Relaxed point defects in Ni7B3 (P63mc)

Each is one defect in a periodic cell, named by the atoms that it adds and removes. Nearby atoms may have rearranged, and its site needn't be the most stable one. Unless it was free, the lattice is the bulk crystal's, which may come from another functional.

One interstitial B atom (B37Ni84), relaxed in r2SCAN with the lattice free:
121
Lattice="0.0099 -0.0057 -8.6733 -0.0255 -12.0072 -0.0077 -10.3603 5.9815 0.0154" pbc="T T T"
Ni -2.218 -9.295 -8.672
Ni -6.927 -7.968 -8.656
Ni -0.06 -8.035 -8.664
Ni -6.916 -5.469 -8.665
Ni -0.064 -5.496 -8.65
Ni -8.192 -3.269 -8.657
Ni -1.27 -3.274 -8.658
Ni -4.736 2.718 -8.657
Ni -9.103 2.774 -8.635
Ni -0.034 -10.537 -7.855
Ni -2.21 -6.741 -7.852
Ni -9.124 -6.753 -7.844
Ni -4.748 -6.74 -7.848
Ni -3.458 -4.525 -7.843
Ni -5.632 -0.756 -7.815
Ni -1.281 -0.755 -7.843
Ni -8.225 -0.793 -7.72
Ni -6.897 1.508 -7.72
B -3.474 -8.276 -7.493
B -8.426 -4.89 -7.486
B -5.416 -4.873 -7.491
B -6.891 -2.303 -7.488
B -8.882 1.12 -7.53
B -4.922 1.108 -7.488
B -1.958 1.115 -7.491
B -1.516 -4.865 -7.449
B -0.015 -2.266 -7.449
Ni -3.468 -10.013 -6.518
Ni -5.615 -8.7 -6.502
Ni -1.305 -8.748 -6.513
Ni -6.933 -6.533 -6.505
Ni -0.089 -6.524 -6.499
Ni -6.919 -4.027 -6.51
Ni -9.13 -2.825 -6.494
Ni -4.728 -2.763 -6.505
Ni -2.18 -2.749 -6.492
Ni -3.442 -0.536 -6.505
Ni -10.356 1.971 -6.485
Ni -8.225 3.309 -6.484
Ni -3.469 -7.479 -5.676
Ni -9.114 -5.294 -5.669
Ni -4.742 -5.268 -5.671
Ni -6.905 -1.542 -5.66
Ni -8.221 0.739 -5.682
Ni -5.587 0.74 -5.66
Ni -1.279 0.729 -5.671
Ni -2.186 -5.27 -5.637
Ni 0.001 -1.483 -5.637
B -8.887 -1.154 -5.495
B -6.915 2.262 -5.495
B -4.952 -1.148 -5.374
B -0.046 -9.754 -5.309
B -1.531 -7.165 -5.299
B -8.417 -7.128 -5.291
B -5.433 -7.12 -5.302
B -3.46 -3.743 -5.308
B -1.959 -1.144 -5.308
Ni -10.358 -2.026 -4.366
Ni -3.472 -2.003 -4.35
Ni -6.895 3.972 -4.366
Ni -2.177 -9.27 -4.336
Ni -4.697 -9.244 -4.339
Ni -6.917 -5.517 -4.328
Ni -8.2 -3.347 -4.331
Ni -5.631 -3.299 -4.335
Ni -1.273 -3.272 -4.328
Ni -10.339 0.502 -4.295
Ni -3.429 0.515 -4.335
Ni -9.074 2.691 -4.295
Ni -8.286 -0.895 -3.616
Ni -6.838 1.612 -3.616
Ni -4.744 -6.761 -3.481
Ni -2.166 -6.746 -3.477
Ni -10.374 -4.548 -3.474
Ni -3.463 -4.522 -3.485
Ni -5.632 -0.756 -3.513
Ni -1.286 -0.752 -3.485
Ni -9.072 5.219 -3.462
B -1.97 -10.878 -3.162
B -5.421 -4.892 -3.155
B -1.49 -4.866 -3.159
B -6.921 -2.333 -3.19
B -0.001 -2.288 -3.159
B -4.91 1.149 -3.19
B -3.439 -8.275 -3.135
B -8.41 -4.922 -3.128
B -8.783 1.064 -3.088
B -7.125 0.106 -2.469
Ni -5.653 -8.746 -2.161
Ni -1.297 -8.733 -2.16
Ni -6.942 -6.547 -2.152
Ni -6.918 -4.022 -2.169
Ni -9.109 -2.768 -2.153
Ni -4.744 -2.731 -2.166
Ni -2.183 -2.747 -2.161
Ni -3.478 -0.537 -2.166
Ni -10.334 1.959 -2.158
Ni -3.446 1.991 -2.169
Ni -10.323 -0.563 -2.125
Ni -8.145 3.21 -2.125
Ni -3.473 -7.495 -1.319
Ni -9.102 -5.281 -1.312
Ni -4.752 -5.262 -1.331
Ni -2.184 -5.251 -1.347
Ni -6.944 -1.499 -1.332
Ni -0.015 -1.495 -1.347
Ni -1.29 0.734 -1.331
Ni -5.644 0.751 -1.332
Ni -8.256 0.759 -1.07
B -0.031 -9.748 -1
B -5.43 -7.136 -0.993
B -1.512 -7.114 -0.999
B -3.47 -3.737 -0.992
B -1.969 -1.138 -0.992
B -8.426 4.836 -0.984
B -8.906 -1.226 -0.869
B -4.943 -1.154 -0.949
B -6.862 2.315 -0.869
Ni -5.643 -3.267 -0.002
Ni -3.452 -2.015 0
Ni -3.463 0.509 -0.002
